Relaxed crystal structures

Ti2MoAl (Fm-3m), relaxed in PBEsol:
{"group": "Fm-3m", "cell": {"a": 6.288}, "sites": [["Ti", "8c", 0.25, 0.25, 0.25], ["Mo", "4a", 0, 0, 0], ["Al", "4b", 0.5, 0.5, 0.5]]}

Ti2MoPt (Fm-3m), relaxed in r2SCAN:
{"group": "Fm-3m", "cell": {"a": 6.258}, "sites": [["Ti", "8c", 0.25, 0.25, 0.25], ["Mo", "4a", 0, 0, 0], ["Pt", "4b", 0.5, 0.5, 0.5]]}

NbMo2Al (Fm-3m), relaxed in r2SCAN:
{"group": "Fm-3m", "cell": {"a": 6.337}, "sites": [["Mo", "8c", 0.25, 0.25, 0.25], ["Nb", "4a", 0, 0, 0], ["Al", "4b", 0.5, 0.5, 0.5]]}

HfMo2Al (Fm-3m), relaxed in r2SCAN:
{"group": "Fm-3m", "cell": {"a": 6.436}, "sites": [["Mo", "8c", 0.25, 0.25, 0.25], ["Hf", "4a", 0, 0, 0], ["Al", "4b", 0.5, 0.5, 0.5]]}

MoOs2Zn (Fm-3m), relaxed in r2SCAN:
{"group": "Fm-3m", "cell": {"a": 6.117}, "sites": [["Os", "8c", 0.25, 0.25, 0.25], ["Mo", "4a", 0, 0, 0], ["Zn", "4b", 0.5, 0.5, 0.5]]}

HfMoTc2 (Fm-3m), relaxed in PBEsol:
{"group": "Fm-3m", "cell": {"a": 6.302}, "sites": [["Tc", "8c", 0.25, 0.25, 0.25], ["Mo", "4a", 0, 0, 0], ["Hf", "4b", 0.5, 0.5, 0.5]]}

Ti2MoTc (Fm-3m), relaxed in PBEsol:
{"group": "Fm-3m", "cell": {"a": 6.19}, "sites": [["Ti", "8c", 0.25, 0.25, 0.25], ["Mo", "4a", 0, 0, 0], ["Tc", "4b", 0.5, 0.5, 0.5]]}

Os2MoAl (Fm-3m), relaxed in r2SCAN:
{"group": "Fm-3m", "cell": {"a": 6.115}, "sites": [["Os", "8c", 0.25, 0.25, 0.25], ["Mo", "4a", 0, 0, 0], ["Al", "4b", 0.5, 0.5, 0.5]]}

MoRe2Si (Fm-3m), relaxed in r2SCAN:
{"group": "Fm-3m", "cell": {"a": 6.097}, "sites": [["Re", "8c", 0.25, 0.25, 0.25], ["Mo", "4a", 0, 0, 0], ["Si", "4b", 0.5, 0.5, 0.5]]}

ScMoRu2 (Fm-3m), relaxed in r2SCAN:
{"group": "Fm-3m", "cell": {"a": 6.257}, "sites": [["Ru", "8c", 0.25, 0.25, 0.25], ["Mo", "4a", 0, 0, 0], ["Sc", "4b", 0.5, 0.5, 0.5]]}
